Relaxed surfaces of SnSiZn2As4 (I-42m)

Miller indices refer to the conventional cell with roughly a = 5.7 Å, c = 11.4 Å. A slab's termination, or an adsorbate's site, needn't be the most stable one. Unless it was free, the lattice is the bulk crystal's, which may come from another functional.

A (001) slab (12 As, 3 Si, 3 Sn and 6 Zn atoms), relaxed in r2SCAN+rVV10:
24
Lattice="5.6809 0 0 0 5.6809 0 0 0 31.3555" pbc="T T F"
Zn 0 2.84 8.203
As 1.747 1.345 8.424
As 3.933 4.336 8.424
Sn 0 0 9.978
Si 2.84 2.84 9.966
As 4.153 1.551 11.474
As 1.528 4.13 11.474
Zn 2.84 0 12.814
Zn 0 2.84 12.847
As 1.309 1.302 14.192
As 4.372 4.379 14.192
Si 0 0 15.678
Sn 2.84 2.84 15.678
As 4.372 1.302 17.164
As 1.309 4.379 17.164
Zn 2.84 0 18.542
Zn 0 2.84 18.508
As 1.528 1.551 19.882
As 4.153 4.13 19.882
Sn 0 0 21.378
Si 2.84 2.84 21.39
As 3.933 1.345 22.932
As 1.747 4.336 22.932
Zn 0 2.84 23.153

A (001) slab (12 As, 3 Si, 3 Sn and 6 Zn atoms), relaxed in r2SCAN+rVV10 with the first 8 atoms held:
24
Lattice="5.6809 0 0 0 5.6809 0 0 0 29.87" pbc="T T F"
As 4.146 1.535 12.832
As 1.535 4.146 12.832
Zn 2.84 0 14.192
Zn 0 2.84 14.192
As 1.306 1.306 15.553
As 4.375 4.375 15.553
Si 0 0 17.038
Sn 2.84 2.84 17.038
As 4.874 0.807 7.334
As 0.807 4.874 7.334
Zn 2.84 0 8.407
Zn 0 2.84 8.407
As 1.578 1.578 9.836
As 4.103 4.103 9.836
Sn 0 0 11.295
Si 2.84 2.84 11.37
As 4.371 1.31 18.525
As 1.31 4.371 18.525
Zn 2.84 0 19.867
Zn 0 2.84 19.867
As 1.501 1.501 21.256
As 4.18 4.18 21.256
Si 2.84 2.84 22.653
Sn 0 0 22.955

A (102) slab (24 As, 6 Si, 6 Sn and 12 Zn atoms), relaxed in r2SCAN+rVV10:
48
Lattice="5.6809 0 0 0 16.0835 0 0 0 24.5826" pbc="T T F"
As 1.498 2.135 6.886
As 1.422 6.193 7.008
As 1.36 9.967 7.025
As 1.684 14.022 7.164
Sn 0.296 0.076 7.725
Zn 0.343 4.101 7.666
Zn 0.344 12.05 7.702
Si 0.323 8.106 7.774
Zn 2.64 2.022 9.09
Zn 2.689 10.079 9.115
As 4.085 12.092 9.134
As 4.266 3.874 9.301
Sn 2.776 6.027 9.267
As 4.259 8.201 9.289
Si 2.775 14.058 9.256
As 4.012 16.079 9.436
As 1.242 2.077 11.127
As 1.445 14.198 11.234
Zn 5.605 0.038 11.316
Si 5.566 4.011 11.304
As 1.474 9.946 11.271
Sn 5.587 12.052 11.307
As 1.186 5.998 11.379
Zn 5.594 8.084 11.354
Zn 2.754 6.009 13.228
As 4.027 8.094 13.203
Sn 2.746 2.041 13.276
As 4.315 4.146 13.311
Si 2.726 10.081 13.279
Zn 2.765 14.055 13.267
As 4.285 15.978 13.348
As 4.083 12.016 13.456
As 1.171 14.097 15.147
Si 5.616 0.035 15.327
As 1.418 5.892 15.294
Sn 5.617 8.066 15.316
As 1.425 10.218 15.281
As 1.245 2 15.449
Zn 5.53 4.013 15.468
Zn 5.481 12.07 15.493
Si 3.163 5.987 16.809
Zn 3.184 2.042 16.881
Zn 3.183 9.991 16.916
Sn 3.136 14.016 16.857
As 4.525 0.071 17.419
As 4.201 4.126 17.557
As 4.263 7.9 17.574
As 4.339 11.958 17.696

A (114) slab (20 As, 5 Si, 5 Sn and 10 Zn atoms), relaxed in r2SCAN+rVV10 with the first 16 atoms held:
40
Lattice="8.0341 0 0 4.017 9.846 0 0 0 24.9256" pbc="T T F"
Zn 2.009 0.006 10.768
Zn 6.026 0.006 10.768
As 5.864 7.427 10.819
As 10.204 7.427 10.819
As 8.034 0.925 11.784
Sn 4.017 3.29 11.929
Si 8.034 3.29 11.929
As 4.017 0.661 11.971
As 1.847 4.149 13.141
As 6.187 4.149 13.141
Zn 6.026 6.574 13.09
Zn 10.043 6.574 13.09
As 8.034 7.493 14.107
Si 4.017 0.013 14.251
Sn 8.034 0.013 14.251
As 4.017 7.229 14.294
Sn 3.988 9.734 6.682
As 4.749 7.143 7.235
As 7.247 7.432 7.164
Si 7.713 9.631 7.865
As 5.826 0.575 8.323
As 1.82 0.926 8.401
Zn 5.902 2.935 8.774
Zn 2.017 3.234 8.866
As 4.037 4.267 9.41
Si 4.106 6.658 9.518
As 7.93 3.949 9.609
Sn 7.985 6.58 9.615
As 2.181 1.035 15.39
As 5.851 1.036 15.391
Zn 1.981 3.578 15.548
Zn 6.036 3.583 15.54
Sn 8.035 6.408 16.632
Si 4.003 6.458 16.603
As 4.009 4.166 16.673
As 8.025 3.868 16.841
Zn 6.033 9.176 16.971
Zn 10.025 9.177 16.973
As 5.841 7.15 18.019
As 10.215 7.155 18.033
